Relaxed surfaces of Ag2SO4 (Fddd)

Miller indices refer to the conventional cell with roughly a = 5.8 Å, b = 12.6 Å, c = 10.2 Å. A slab's termination, or an adsorbate's site, needn't be the most stable one. Unless it was free, the lattice is the bulk crystal's, which may come from another functional.

A (001) slab (8 Ag, 16 O and 4 S atoms), relaxed in r2SCAN+rVV10:
28
Lattice="5.5236 0 0 -2.7618 6.2723 0 0 0 24.2517" pbc="T T F"
O -0.111 0.637 7.175
O 1.492 2.499 7.175
Ag 2.071 4.704 7.566
S 0.69 1.568 7.992
Ag -0.69 4.704 8.767
O 1.574 0.733 8.892
O -0.193 2.403 8.892
O 2.926 3.857 9.938
O 1.217 5.551 9.938
Ag 3.452 1.568 10.152
S 2.071 4.704 10.819
Ag 0.69 1.568 11.246
O 1.236 3.831 11.679
O 2.907 5.577 11.679
O 2.617 0.695 12.572
O 4.288 2.441 12.572
Ag -0.69 4.704 13.006
S 3.452 1.568 13.433
Ag 2.071 4.704 14.1
O 4.307 0.721 14.313
O 2.598 2.415 14.313
O 0.193 3.87 15.36
O -1.574 5.539 15.36
Ag 0.69 1.568 15.485
S -0.69 4.704 16.26
Ag 3.452 1.568 16.685
O -1.492 3.773 17.077
O 0.111 5.635 17.077

A (103) slab (28 Ag, 56 O and 14 S atoms), relaxed in r2SCAN+rVV10:
98
Lattice="9.8938 0 0 0 12.5445 0 0 0 25.8371" pbc="T T F"
O 1.339 0.839 7.158
O 6.286 5.433 7.158
O 9.872 2.682 8.026
O 4.925 3.59 8.026
S 0.97 1.576 8.327
S 5.917 4.697 8.327
Ag 4.744 1.466 8.608
Ag 9.691 4.806 8.608
Ag 7.805 1.847 8.722
Ag 2.858 4.425 8.722
O 9.293 6.968 8.664
O 4.347 11.849 8.664
O 2.153 2.214 9.01
O 7.1 4.059 9.01
O 0.28 0.698 9.356
O 5.227 5.574 9.356
O 7.829 8.71 9.51
O 2.882 10.106 9.51
Ag 5.613 7.786 9.628
Ag 0.666 11.031 9.628
S 9.028 7.873 9.792
S 4.081 10.944 9.792
O 0.299 8.783 10.031
O 5.246 10.034 10.031
Ag 2.608 7.914 10.209
Ag 7.555 10.903 10.209
O 6.769 0.604 10.334
O 1.823 5.669 10.334
Ag 3.001 1.438 11.038
Ag 7.948 4.834 11.038
O 8.806 7.078 11.044
O 3.859 11.739 11.044
O 5.298 2.29 11.268
O 0.352 3.983 11.268
S 6.526 1.496 11.519
S 1.579 4.776 11.519
Ag 0.131 1.644 11.612
Ag 5.078 4.628 11.612
O 7.676 2.409 11.723
O 2.729 3.863 11.723
O 4.426 6.928 11.714
O 9.373 11.889 11.714
Ag 0.741 7.89 12.649
Ag 5.688 10.926 12.649
O 6.37 0.632 12.718
O 1.423 5.64 12.718
O 3.075 8.647 12.73
O 8.022 10.169 12.73
S 4.273 7.784 12.919
S 9.219 11.032 12.919
O 2.175 0.632 13.119
O 7.122 5.64 13.119
O 5.47 8.647 13.107
O 0.524 10.169 13.107
Ag 7.804 7.89 13.188
Ag 2.857 10.926 13.188
O 0.869 2.409 14.114
O 5.816 3.863 14.114
O 4.119 6.928 14.123
O 9.066 11.889 14.123
Ag 8.414 1.644 14.225
Ag 3.467 4.628 14.225
S 2.02 1.496 14.318
S 6.967 4.776 14.318
O 3.247 2.29 14.569
O 8.194 3.983 14.569
Ag 5.544 1.438 14.799
Ag 0.597 4.834 14.799
O 9.633 7.078 14.793
O 4.686 11.739 14.793
O 1.776 0.604 15.503
O 6.723 5.669 15.503
Ag 5.938 7.914 15.628
Ag 0.991 10.903 15.628
O 8.246 8.783 15.806
O 3.299 10.034 15.806
S 9.411 7.873 16.045
S 4.464 10.944 16.045
Ag 2.932 7.786 16.209
Ag 7.879 11.031 16.209
O 0.717 8.71 16.327
O 5.664 10.106 16.327
O 8.265 0.698 16.481
O 3.318 5.574 16.481
O 6.392 2.214 16.827
O 1.445 4.059 16.827
Ag 0.74 1.847 17.116
Ag 5.687 4.425 17.116
Ag 3.801 1.466 17.229
Ag 8.748 4.806 17.229
O 9.145 6.968 17.173
O 4.199 11.849 17.173
S 7.575 1.576 17.51
S 2.628 4.697 17.51
O 8.567 2.682 17.811
O 3.62 3.59 17.811
O 7.206 0.839 18.679
O 2.259 5.433 18.679

A (113) slab (16 Ag, 32 O and 8 S atoms), relaxed in r2SCAN+rVV10:
56
Lattice="6.8534 0 0 3.5145 9.3134 0 0 0 26.6567" pbc="T T F"
O 5.324 7.598 7.261
O 2.4 0.421 8.32
O 4.157 4.724 8.394
S 5.506 8.286 8.506
O 8.665 5.333 8.636
Ag 6.352 5.158 8.723
Ag 0.817 1.75 9.161
Ag 8.88 7.729 9.167
S 2.992 4.69 9.28
O 4.241 8.311 9.343
O 6.569 7.639 9.362
Ag 4.171 1.274 9.501
O 2.645 3.277 9.64
O 5.92 2.687 10.144
O 3.295 5.426 10.557
Ag 5.262 6.514 11.209
O 6.811 4.601 11.317
O 8.682 9.085 11.319
S 6.28 3.232 11.502
Ag 4.168 9.21 11.641
O 2.916 0.521 11.754
O 7.322 2.365 12.124
Ag 2.764 2.973 12.071
S 7.539 8.986 12.272
O 5.081 3.233 12.359
Ag 8.654 5.717 12.377
O 7.077 7.579 12.402
O 3.684 7.002 13.045
O 4.459 0.148 13.612
Ag 6.341 1.433 14.28
O 3.061 3.917 14.298
O 4.58 8.885 14.255
S 4.117 7.477 14.385
O 7.673 4.784 14.533
Ag 5.378 4.177 14.586
O 5.226 6.628 14.902
Ag 7.489 7.253 15.016
S 1.862 3.918 15.155
O 1.331 2.549 15.34
O 2.974 7.379 15.338
Ag 2.88 0.636 15.447
O 4.847 1.724 16.1
O 2.222 4.463 16.513
O 5.497 3.873 17.017
Ag 3.971 5.876 17.155
O 7.416 8.153 17.314
O 5.087 8.824 17.294
S 5.15 2.459 17.377
Ag 7.325 5.4 17.496
Ag 9.63 8.734 17.489
Ag 1.79 1.992 17.933
O 6.33 1.817 18.02
S 6.15 8.177 18.151
O 3.985 2.426 18.263
O 5.742 6.729 18.337
O 6.333 8.865 19.395
